Relaxed structures from a DFT study of an ordered monolayer of the carboxylic acid C7H6O2 (R-COOH → RCOO* + ½ H2, R = phenyl) on bare Cu(100)

They can include metastable forms, forms that only their symmetry keeps from distorting, and reference structures, such as a clean host or a free molecule. Many lattices were held, and may come from another functional. Learned potentials proposed many of the starting structures, and made any amorphous part.

A slab (14 C, 24 Cu, 10 H and 4 O atoms), relaxed in rev-vdW-DF2 with the first 12 atoms held:
52
Lattice="-5.035 5.035 0 -2.5175 -5.035 0 0 0 30" pbc="T T F"
Cu -3.776 -1.259 1
Cu -1.259 -1.259 1
Cu -6.294 1.259 1
Cu -3.776 1.259 1
Cu -1.259 1.259 1
Cu -3.776 3.776 1
Cu -2.518 -2.517 2.78
Cu -5.035 0 2.78
Cu -2.518 0 2.78
Cu 0 0 2.78
Cu -5.035 2.518 2.78
Cu -2.518 2.518 2.78
Cu -3.781 -1.24 4.608
Cu -1.265 1.233 4.631
Cu -6.299 1.278 4.608
Cu -3.783 3.75 4.631
Cu -1.249 -1.256 4.651
Cu -3.766 1.262 4.651
Cu -5.026 -2.517 6.434
Cu -2.518 -2.519 6.374
Cu -7.544 0 6.434
Cu -5.036 -0.001 6.374
Cu -2.499 0.005 6.494
Cu -5.016 2.523 6.494
O -3.624 -2.407 8.101
O -6.143 0.111 8.1
O -2.83 -0.309 8.449
O -5.345 2.207 8.45
C -3.399 -1.372 8.854
C -5.917 1.145 8.854
H -2.738 1.999 9.92
H -5.256 4.516 9.921
C -3.823 -1.464 10.272
C -6.341 1.053 10.272
C -4.791 -2.392 10.673
C -7.309 0.125 10.674
H -2.483 0.09 10.882
H -5 2.608 10.882
C -3.232 -0.622 11.22
C -5.749 1.895 11.22
C -0.118 0.055 12.017
C -2.635 2.572 12.017
H -0.883 -0.652 12.332
H -3.4 1.864 12.331
C -3.577 -0.722 12.564
C -6.094 1.796 12.564
C -4.546 -1.64 12.965
C -7.062 0.877 12.965
H -3.088 -0.082 13.304
H -5.605 2.436 13.304
H -2.314 -4.233 14.018
H -4.832 -1.715 14.017

A slab (14 C, 24 Cu, 10 H and 4 O atoms), relaxed in rev-vdW-DF2 with the first 12 atoms held:
52
Lattice="5.035 0 0 0 7.5525 0 0 0 30" pbc="T T F"
Cu 1.259 1.259 1
Cu 3.776 1.259 1
Cu 1.259 3.776 1
Cu 3.776 3.776 1
Cu 1.259 6.294 1
Cu 3.776 6.294 1
Cu 0 0 2.78
Cu 2.518 0 2.78
Cu 0 2.518 2.78
Cu 2.518 2.518 2.78
Cu 0 5.035 2.78
Cu 2.518 5.035 2.78
Cu 1.232 1.246 4.642
Cu 3.749 1.271 4.642
Cu 1.286 3.78 4.615
Cu 3.774 3.784 4.631
Cu 1.257 6.286 4.631
Cu 3.804 6.29 4.615
Cu 2.473 0.027 6.397
Cu 4.988 2.49 6.397
Cu 0.103 4.99 6.44
Cu 2.62 5.08 6.44
Cu 2.489 2.541 6.477
Cu 5.009 7.527 6.475
O 0.126 3.563 8.148
O 2.647 6.51 8.15
O 2.164 2.609 8.443
O 4.685 7.464 8.442
C 1.083 3.103 8.895
C 3.603 6.975 8.895
H 4.056 4.225 10.23
H 1.538 5.866 10.239
C 0.877 3.14 10.366
C 3.396 6.948 10.366
H 0.155 0.513 10.778
H 2.668 2.021 10.786
C 4.786 3.777 10.905
C 2.27 6.317 10.911
C 4.324 0.016 11.214
C 1.803 2.523 11.218
C 4.607 3.819 12.286
C 2.092 6.284 12.292
C 1.61 2.554 12.598
C 4.133 7.546 12.594
H 3.735 4.325 12.698
H 1.22 5.781 12.708
C 0.499 3.207 13.134
C 3.021 6.898 13.135
H 4.861 0.481 13.245
H 2.337 2.069 13.252
H 0.351 3.24 14.218
H 2.875 6.871 14.219

A slab (14 C, 24 Cu, 10 H and 4 O atoms), relaxed in rev-vdW-DF2 with the first 12 atoms held:
52
Lattice="5.035 0 0 0 7.5525 0 0 0 30" pbc="T T F"
Cu 1.259 1.259 1
Cu 3.776 1.259 1
Cu 1.259 3.776 1
Cu 3.776 3.776 1
Cu 1.259 6.294 1
Cu 3.776 6.294 1
Cu 0 0 2.78
Cu 2.518 0 2.78
Cu 0 2.518 2.78
Cu 2.518 2.518 2.78
Cu 0 5.035 2.78
Cu 2.518 5.035 2.78
Cu 1.254 1.277 4.636
Cu 3.804 1.269 4.623
Cu 1.263 6.285 4.597
Cu 3.782 6.279 4.605
Cu 1.248 3.765 4.656
Cu 3.753 3.784 4.658
Cu 2.57 7.541 6.322
Cu 0.051 0.033 6.437
Cu 5 5.046 6.419
Cu 2.493 2.452 6.478
Cu 5.021 2.539 6.492
Cu 2.492 5.014 6.467
O 0.156 6.267 8.077
O 2.666 2.165 8.424
O 4.804 2.921 8.418
O 2.234 5.42 8.398
C 1.196 6.018 8.82
C 3.711 2.614 9.008
H 4.333 7.545 10.004
C 1.134 6.437 10.24
C 3.648 2.802 10.486
H 0.469 3.882 10.553
H 1.785 1.741 10.707
C 0.068 7.219 10.706
H 2.951 5.401 10.757
C 4.664 3.511 11.139
C 2.125 6.004 11.134
C 2.571 2.295 11.224
C 5.028 0.002 12.056
H 4.203 0.618 12.414
C 4.594 3.735 12.512
C 2.034 6.325 12.485
C 2.52 2.498 12.603
C 0.964 7.094 12.948
H 0.346 4.309 13.003
H 1.682 2.096 13.173
C 3.523 3.224 13.248
H 2.804 5.974 13.174
H 0.889 7.344 14.011
H 3.468 3.393 14.327

A slab (14 C, 28 Cu, 10 H and 4 O atoms), relaxed in rev-vdW-DF2 with the first 14 atoms held:
56
Lattice="-7.5525 2.5175 0 -2.5175 -5.035 0 0 0 30" pbc="T T F"
Cu -3.776 -3.776 1
Cu -8.811 -1.259 1
Cu -6.294 -1.259 1
Cu -3.776 -1.259 1
Cu -1.259 -1.259 1
Cu -6.294 1.259 1
Cu -3.776 1.259 1
Cu -7.553 -2.517 2.78
Cu -5.035 -2.518 2.78
Cu -2.518 -2.518 2.78
Cu -7.553 0 2.78
Cu -5.035 0 2.78
Cu -2.518 0 2.78
Cu 0 0 2.78
Cu -6.274 -1.261 4.595
Cu -1.276 -1.278 4.649
Cu -8.827 -1.236 4.641
Cu -3.753 1.234 4.641
Cu -6.308 1.264 4.604
Cu -3.791 -3.743 4.653
Cu -3.76 -1.273 4.699
Cu -7.579 -2.51 6.333
Cu -7.528 -0.025 6.419
Cu -4.984 0.045 6.433
Cu -7.523 2.486 6.399
Cu -5.093 -2.487 6.506
Cu -2.508 0.006 6.475
Cu -2.496 -2.535 6.568
O -6.084 -0.009 8.125
O -1.121 0.051 8.089
O -5.742 -2.229 8.431
O -2.728 -2.959 8.546
C -3.359 -4.002 8.897
C -6.101 -1.083 8.854
H -2.826 -0.572 9.794
H -6.652 1.228 10.127
C -3.815 -4.163 10.302
C -6.579 -0.925 10.251
H -6.615 -3.044 10.638
C -2.365 0.008 10.599
C -6.806 0.36 10.77
H -2.344 -2.796 11.085
C -6.787 -2.052 11.058
C -3.187 -3.445 11.328
C -2.828 -0.093 11.91
H -3.686 -0.734 12.131
C -7.217 0.513 12.092
C -7.204 -1.895 12.378
H -7.396 1.514 12.491
C -3.63 -3.583 12.643
C -7.412 -0.614 12.898
C -2.201 0.624 12.933
H -7.367 -2.777 13.001
H -3.128 -3.034 13.444
H -7.738 -0.493 13.935
H -2.562 0.535 13.962

A slab (14 C, 28 Cu, 10 H and 4 O atoms), relaxed in rev-vdW-DF2 with the first 14 atoms held:
56
Lattice="-7.5525 2.5175 0 -2.5175 -5.035 0 0 0 30" pbc="T T F"
Cu -3.776 -3.776 1
Cu -8.811 -1.259 1
Cu -6.294 -1.259 1
Cu -3.776 -1.259 1
Cu -1.259 -1.259 1
Cu -6.294 1.259 1
Cu -3.776 1.259 1
Cu -7.553 -2.517 2.78
Cu -5.035 -2.518 2.78
Cu -2.518 -2.518 2.78
Cu -7.553 0 2.78
Cu -5.035 0 2.78
Cu -2.518 0 2.78
Cu 0 0 2.78
Cu -8.805 -1.257 4.605
Cu -6.309 -1.268 4.637
Cu -3.768 -1.244 4.603
Cu -6.301 1.228 4.645
Cu -6.29 -3.768 4.668
Cu -3.794 -3.791 4.663
Cu -1.242 -1.235 4.654
Cu -2.536 -2.501 6.341
Cu -7.51 -2.546 6.425
Cu -5.057 -0.017 6.394
Cu -10.046 -2.483 6.454
Cu -4.998 -2.513 6.479
Cu -7.598 0.018 6.5
Cu -2.481 0.016 6.543
O -8.577 -2.464 8.134
O -4.945 -0.999 8.176
O -8.106 -0.264 8.426
O -2.877 -0.116 8.507
C -8.545 -1.379 8.849
C -3.993 -0.549 8.934
H -6.026 -1.743 10.245
C -9.065 -1.475 10.236
H -6.611 1.4 10.225
C -4.274 -0.496 10.394
H -1.578 -1.855 10.494
C -9.3 -2.732 10.817
H -2.581 0.776 10.821
C -5.391 -1.163 10.918
C -1.756 -2.822 10.969
C -3.45 0.262 11.241
C -7.23 2.226 12.134
C -2.226 -2.908 12.278
C -5.681 -1.08 12.279
C -3.752 0.355 12.598
H -7.399 1.248 12.589
H -6.555 -1.601 12.678
H -2.437 -1.995 12.838
C -2.435 -4.159 12.865
C -4.864 -0.316 13.119
H -3.116 0.957 13.252
H -2.795 -4.225 13.896
H -5.099 -0.237 14.184

A slab (14 C, 28 Cu, 10 H and 4 O atoms), relaxed in rev-vdW-DF2 with the first 14 atoms held:
56
Lattice="-7.5525 2.5175 0 -2.5175 -5.035 0 0 0 30" pbc="T T F"
Cu -3.776 -3.776 1
Cu -8.811 -1.259 1
Cu -6.294 -1.259 1
Cu -3.776 -1.259 1
Cu -1.259 -1.259 1
Cu -6.294 1.259 1
Cu -3.776 1.259 1
Cu -7.553 -2.517 2.78
Cu -5.035 -2.518 2.78
Cu -2.518 -2.518 2.78
Cu -7.553 0 2.78
Cu -5.035 0 2.78
Cu -2.518 0 2.78
Cu 0 0 2.78
Cu -3.769 -3.778 4.648
Cu -8.811 -1.258 4.597
Cu -6.301 -1.258 4.646
Cu -3.758 -1.245 4.644
Cu -1.263 -1.222 4.646
Cu -6.29 1.223 4.645
Cu -3.793 1.241 4.645
Cu -7.515 -2.554 6.432
Cu -10.05 -2.517 6.419
Cu -5.034 -2.516 6.383
Cu -2.553 -2.483 6.435
Cu -7.573 -0.001 6.419
Cu -5.059 -0.053 6.513
Cu -2.499 0.055 6.518
O -8.829 -2.395 8.127
O -8.807 -0.128 8.13
O -4.9 -0.245 8.485
O -2.675 0.223 8.49
C -8.811 -1.262 8.744
C -3.787 -0.017 9.074
C -8.796 -1.264 10.219
H -1.259 -1.627 10.357
H -6.26 1.616 10.353
C -3.788 -0.031 10.568
H -4.517 -3.867 10.725
H -5.579 -1.229 10.699
C -8.78 -2.483 10.917
C -8.799 -0.046 10.919
C -4.796 -0.716 11.263
C -2.783 0.642 11.278
C -8.764 -2.479 12.309
C -8.789 -0.052 12.311
C -4.786 -0.741 12.658
C -2.796 0.642 12.673
H -1.249 -1.624 12.855
H -6.223 1.608 12.851
C -8.77 -1.266 13.006
H -4.536 -3.853 13.218
H -5.567 -1.29 13.191
C -3.792 -0.057 13.364
H -8.76 -1.267 14.1
H -3.793 -0.067 14.457

A slab (14 C, 32 Cu, 10 H and 4 O atoms), relaxed in rev-vdW-DF2 with the first 16 atoms held:
60
Lattice="5.035 0 0 0 10.07 0 0 0 30" pbc="T T F"
Cu 1.259 1.259 1
Cu 3.776 1.259 1
Cu 1.259 3.776 1
Cu 3.776 3.776 1
Cu 1.259 6.294 1
Cu 3.776 6.294 1
Cu 1.259 8.811 1
Cu 3.776 8.811 1
Cu 0 0 2.78
Cu 2.518 0 2.78
Cu 0 2.518 2.78
Cu 2.518 2.518 2.78
Cu 0 5.035 2.78
Cu 2.518 5.035 2.78
Cu 0 7.553 2.78
Cu 2.518 7.553 2.78
Cu 1.27 1.254 4.605
Cu 3.765 1.267 4.648
Cu 1.268 3.795 4.638
Cu 3.785 3.759 4.638
Cu 1.247 6.286 4.648
Cu 3.788 6.299 4.605
Cu 1.248 8.807 4.629
Cu 3.765 8.817 4.63
Cu 2.505 7.571 6.339
Cu 5.023 10.053 6.339
Cu 0.002 2.489 6.424
Cu 2.553 2.532 6.434
Cu 0.035 5.022 6.436
Cu 2.52 5.065 6.425
Cu 0.02 7.573 6.523
Cu 2.538 10.051 6.522
O 1.361 2.422 8.093
O 3.88 5.137 8.097
O 2.017 0.283 8.452
O 4.538 7.276 8.454
C 1.368 1.319 8.79
C 3.888 6.241 8.794
H 4.506 3.121 9.554
H 1.988 4.443 9.558
C 0.535 1.292 10.019
C 3.055 6.271 10.022
C 4.628 2.303 10.27
C 2.11 5.263 10.272
H 3.921 8.124 10.694
H 1.399 9.51 10.695
C 0.679 0.228 10.922
C 3.199 7.337 10.922
C 3.841 2.245 11.42
C 1.32 5.326 11.42
H 3.096 3.022 11.607
H 0.573 4.551 11.608
C 4.943 0.191 12.081
C 2.424 7.379 12.079
C 4.003 1.197 12.33
C 1.481 6.377 12.328
H 2.546 8.207 12.783
H 0.03 9.435 12.787
H 3.386 1.16 13.232
H 0.861 6.418 13.227

A slab (14 C, 32 Cu, 10 H and 4 O atoms), relaxed in rev-vdW-DF2 with the first 16 atoms held:
60
Lattice="-7.5525 5.035 0 -2.5175 -5.035 0 0 0 30" pbc="T T F"
Cu -3.776 -3.776 1
Cu -6.294 -1.259 1
Cu -3.776 -1.259 1
Cu -1.259 -1.259 1
Cu -8.811 1.259 1
Cu -6.294 1.259 1
Cu -3.776 1.259 1
Cu -6.294 3.776 1
Cu -5.035 -2.518 2.78
Cu -2.517 -2.518 2.78
Cu -7.552 0 2.78
Cu -5.035 0 2.78
Cu -2.518 0 2.78
Cu 0 0 2.78
Cu -7.552 2.518 2.78
Cu -5.035 2.518 2.78
Cu -3.783 -3.76 4.624
Cu -6.28 -1.258 4.596
Cu -1.253 -1.26 4.595
Cu -8.82 1.249 4.601
Cu -3.784 1.248 4.64
Cu -6.273 1.276 4.646
Cu -6.307 3.757 4.638
Cu -3.779 -1.249 4.657
Cu -7.564 0.009 6.318
Cu -5.001 -2.515 6.442
Cu -2.52 -2.541 6.379
Cu -2.516 0.012 6.391
Cu -5.048 2.555 6.442
Cu -10.026 -0.02 6.452
Cu -5.025 0.023 6.516
Cu -7.529 2.483 6.472
O -6.167 -2.38 8.114
O -1.116 -0.121 8.139
O -8.645 2.647 8.194
O -5.483 -0.25 8.482
C -1.43 -1.248 8.686
C -6.165 -1.274 8.8
H -5.832 2.225 9.286
C -2.245 -1.217 9.922
H -2.462 0.931 9.892
C -7.075 -1.201 9.973
C -5.674 2.988 10.052
H -2.237 -3.366 10.157
C -2.682 0.013 10.44
C -2.561 -2.414 10.587
H -5.992 0.416 10.887
C -6.863 -0.233 10.966
H -7.473 2.512 11.135
C -6.585 3.143 11.097
C -3.399 0.046 11.634
C -3.275 -2.371 11.782
C -7.755 -0.113 12.029
H -3.741 1.005 12.033
C -6.368 4.103 12.088
H -3.517 -3.301 12.302
C -3.688 -1.144 12.31
H -7.577 0.636 12.806
H -7.088 4.215 12.904
H -4.255 -1.116 13.245

A slab (32 Cu atoms), relaxed in rev-vdW-DF2 with the first 16 atoms held:
32
Lattice="-7.5525 5.035 0 -2.5175 -5.035 0 0 0 30" pbc="T T F"
Cu -3.776 -3.776 1
Cu -6.294 -1.259 1
Cu -3.776 -1.259 1
Cu -1.259 -1.259 1
Cu -8.811 1.259 1
Cu -6.294 1.259 1
Cu -3.776 1.259 1
Cu -6.294 3.776 1
Cu -5.035 -2.518 2.78
Cu -2.517 -2.518 2.78
Cu -7.552 0 2.78
Cu -5.035 0 2.78
Cu -2.518 0 2.78
Cu 0 0 2.78
Cu -7.552 2.518 2.78
Cu -5.035 2.518 2.78
Cu -3.777 -3.775 4.623
Cu -6.291 -1.257 4.622
Cu -3.773 -1.258 4.624
Cu -1.257 -1.255 4.624
Cu -8.811 1.263 4.624
Cu -6.294 1.262 4.623
Cu -3.779 1.26 4.624
Cu -6.292 3.779 4.623
Cu -5.032 -2.52 6.416
Cu -2.516 -2.517 6.418
Cu -7.555 0 6.417
Cu -5.039 -0.003 6.416
Cu -2.52 0.002 6.419
Cu -0.002 0 6.415
Cu -7.553 2.517 6.418
Cu -5.032 2.516 6.417

A slab (14 C, 32 Cu, 10 H and 4 O atoms), relaxed in rev-vdW-DF2 with the first 16 atoms held:
60
Lattice="2.5175 10.07 0 -5.035 0 0 0 0 30" pbc="T T F"
Cu -3.776 1.259 1
Cu -1.259 1.259 1
Cu -3.776 3.776 1
Cu -1.259 3.776 1
Cu -1.259 6.294 1
Cu 1.259 6.294 1
Cu -1.259 8.811 1
Cu 1.259 8.811 1
Cu -2.518 0 2.78
Cu 0 0 2.78
Cu -2.518 2.518 2.78
Cu 0 2.518 2.78
Cu -2.518 5.035 2.78
Cu 0 5.035 2.78
Cu -2.518 7.553 2.78
Cu 0 7.553 2.78
Cu -3.788 1.242 4.635
Cu -1.255 1.275 4.643
Cu -3.765 3.778 4.613
Cu -1.272 3.771 4.642
Cu 1.284 6.29 4.633
Cu 1.265 8.809 4.615
Cu -1.285 6.302 4.652
Cu -1.268 8.809 4.665
Cu -0.009 5.049 6.342
Cu -2.539 -0.001 6.392
Cu -2.494 2.497 6.434
Cu -0.011 2.554 6.435
Cu -0.004 7.514 6.413
Cu -5.025 0.017 6.483
Cu -2.487 5.022 6.536
Cu -2.473 7.558 6.49
O -3.684 2.597 8.114
O 1.437 7.707 8.17
O 1.418 9.975 8.214
O -2.946 4.71 8.49
C 1.046 8.828 8.672
C -3.589 3.674 8.84
H -0.609 2.063 9.598
C 0.073 8.781 9.79
H -2.688 0.853 9.889
H 0.065 6.626 9.855
C 0.734 3.668 10.146
C -0.337 7.539 10.298
C -0.456 9.965 10.327
C -0.325 2.776 10.378
H -3.096 5.264 10.932
C 1.123 4.571 11.146
C -1.247 7.484 11.351
C -1.364 9.902 11.383
C -0.992 2.803 11.603
H -4.294 0.752 11.799
H -1.826 2.12 11.783
H -1.548 6.515 11.753
C -1.76 8.664 11.897
C 0.476 4.568 12.379
C -0.587 3.688 12.607
H -2.48 8.62 12.718
H 0.789 5.264 13.161
H -1.107 3.694 13.568

A slab (32 Cu atoms), relaxed in rev-vdW-DF2 with the first 16 atoms held:
32
Lattice="2.5175 10.07 0 -5.035 0 0 0 0 30" pbc="T T F"
Cu -3.776 1.259 1
Cu -1.259 1.259 1
Cu -3.776 3.776 1
Cu -1.259 3.776 1
Cu -1.259 6.294 1
Cu 1.259 6.294 1
Cu -1.259 8.811 1
Cu 1.259 8.811 1
Cu -2.518 0 2.78
Cu 0 0 2.78
Cu -2.518 2.518 2.78
Cu 0 2.518 2.78
Cu -2.518 5.035 2.78
Cu 0 5.035 2.78
Cu -2.518 7.553 2.78
Cu 0 7.553 2.78
Cu -3.776 1.26 4.634
Cu -1.258 1.258 4.636
Cu -3.777 3.777 4.634
Cu -1.259 3.777 4.636
Cu -1.257 6.295 4.636
Cu 1.26 6.295 4.635
Cu -1.26 8.814 4.636
Cu 1.258 8.811 4.635
Cu -5.034 0 6.436
Cu -2.521 2.516 6.436
Cu -0.003 2.518 6.437
Cu -2.52 5.034 6.435
Cu 0 5.034 6.435
Cu -2.517 7.552 6.436
Cu -0.004 7.552 6.435
Cu -0.001 10.069 6.434

A slab (32 Cu atoms), relaxed in rev-vdW-DF2 with the first 16 atoms held:
32
Lattice="5.035 0 0 0 10.07 0 0 0 30" pbc="T T F"
Cu 1.259 1.259 1
Cu 3.776 1.259 1
Cu 1.259 3.776 1
Cu 3.776 3.776 1
Cu 1.259 6.294 1
Cu 3.776 6.294 1
Cu 1.259 8.811 1
Cu 3.776 8.811 1
Cu 0 0 2.78
Cu 2.518 0 2.78
Cu 0 2.518 2.78
Cu 2.518 2.518 2.78
Cu 0 5.035 2.78
Cu 2.518 5.035 2.78
Cu 0 7.553 2.78
Cu 2.518 7.553 2.78
Cu 1.26 1.26 4.627
Cu 3.777 1.258 4.628
Cu 1.262 3.776 4.627
Cu 3.777 3.777 4.627
Cu 1.259 6.294 4.627
Cu 3.777 6.292 4.627
Cu 1.255 8.812 4.626
Cu 3.773 8.81 4.627
Cu 2.513 0.007 6.413
Cu 0.004 2.514 6.416
Cu 2.519 2.52 6.417
Cu 0.003 5.032 6.417
Cu 2.522 5.037 6.416
Cu 5.026 7.546 6.41
Cu 2.511 7.556 6.412
Cu 5.033 10.066 6.413
